Relaxed structures: Cmmm Nb5B6(010) on Im-3m Mo(100)

1 cell of Nb5B6(010) on 1 of Mo(100), with [001] along [001]; the film is strained by −0.1% and −4.6% in the plane and +1.3% along its normal. The learned potential PET-MAD placed the film on the substrate, for up to three pairs of terminations. DFT then relaxed up to 6 Å on each side of the interface, with the rest of the substrate held and the rest of the film rigid, and the same atoms of each slab alone.

The interface (12 B, 8 Mo and 10 Nb atoms), relaxed in r2SCAN+rVV10:
30
Lattice="3.1488 0 0 0 3.1488 0 0 0 48" pbc="T T F"
Mo 1.584 1.579 7.178
Mo 0.003 0 8.53
Mo 1.577 1.576 10.19
Mo 0 0 11.723
Mo 1.575 1.575 13.328
Mo 0.001 0.001 14.867
Mo 1.575 1.576 16.466
Mo 0.001 0.002 17.969
Nb 1.576 1.576 19.699
B 0.001 0.002 20.517
B 0.001 1.576 21.515
Nb 1.576 0.002 22.303
Nb 0.001 1.576 24.148
B 1.575 0.002 24.922
B 1.576 1.577 25.887
Nb 0.003 0.003 26.799
B 1.577 1.577 27.712
B 1.575 0.003 28.678
Nb 0.001 1.577 29.439
Nb 1.575 0.003 31.274
B 0.001 1.577 32.05
B 0.001 0.003 33.079
Nb 1.575 1.577 33.855
Nb 0 0.002 35.691
B 1.575 1.577 36.448
B 1.574 0.003 37.407
Nb 0.001 1.577 38.312
B 1.576 0.002 39.224
B 1.574 1.574 40.176
Nb 0.001 0.002 40.9

The strained slab of Cmmm Nb5B6(010) alone (12 B and 10 Nb atoms), relaxed in r2SCAN+rVV10:
22
Lattice="3.1488 0 0 0 3.1488 0 0 0 34.56" pbc="T T F"
Nb 1.577 1.577 6.652
B 0.003 0.003 7.458
B 0.003 1.577 8.378
Nb 1.577 0.003 9.213
Nb 0.003 1.577 11.102
B 1.577 0.003 11.856
B 1.578 1.578 12.821
Nb 0.004 0.004 13.734
B 1.578 1.578 14.647
B 1.577 0.004 15.613
Nb 0.003 1.578 16.373
Nb 1.576 0.004 18.209
B 0.003 1.578 18.985
B 0.003 0.004 20.013
Nb 1.577 1.578 20.79
Nb 0.002 0.003 22.625
B 1.576 1.577 23.382
B 1.576 0.004 24.341
Nb 0.003 1.578 25.246
B 1.577 0.003 26.158
B 1.576 1.575 27.111
Nb 0.003 0.003 27.834

The interface (12 B, 8 Mo and 10 Nb atoms), relaxed in r2SCAN+rVV10:
30
Lattice="3.1488 0 0 0 3.1488 0 0 0 48" pbc="T T F"
Mo 1.584 1.579 7.172
Mo 0.003 0 8.524
Mo 1.577 1.576 10.184
Mo 0 0 11.717
Mo 1.575 1.576 13.323
Mo 0.001 0.002 14.863
Mo 1.575 1.578 16.459
Mo 0.001 0.004 17.96
Nb 1.576 1.579 19.691
B 0.002 0.005 20.506
B 0.002 1.579 21.444
Nb 1.576 0.005 22.359
B 0.002 1.579 23.273
B 0.002 0.005 24.225
Nb 1.576 1.579 25.005
Nb 0.001 0.005 26.841
B 1.576 1.579 27.617
B 1.576 0.005 28.645
Nb 0.001 1.579 29.422
Nb 1.575 0.004 31.257
B 0.001 1.578 32.018
B 0.003 0.005 32.983
Nb 1.578 1.58 33.896
B 0.003 0.005 34.809
B 0.002 1.579 35.775
Nb 1.577 0.006 36.527
Nb 0.003 1.578 38.363
B 1.576 0.004 39.144
B 1.576 1.575 40.124
Nb 0.003 0.002 40.902

The strained slab of Cmmm Nb5B6(010) alone (12 B and 10 Nb atoms), relaxed in r2SCAN+rVV10:
22
Lattice="3.1488 0 0 0 3.1488 0 0 0 34.56" pbc="T T F"
Nb 1.577 1.582 6.683
B 0.003 0.008 7.428
B 0.003 1.582 8.332
Nb 1.577 0.008 9.286
B 0.003 1.582 10.199
B 0.003 0.008 11.151
Nb 1.577 1.582 11.936
Nb 0.002 0.008 13.771
B 1.577 1.581 14.547
B 1.577 0.008 15.576
Nb 0.003 1.582 16.352
Nb 1.577 0.007 18.188
B 0.003 1.581 18.949
B 0.004 0.008 19.914
Nb 1.579 1.582 20.826
B 0.004 0.007 21.739
B 0.003 1.582 22.705
Nb 1.578 0.008 23.458
Nb 0.004 1.58 25.294
B 1.578 0.007 26.075
B 1.577 1.578 27.055
Nb 0.004 0.005 27.833
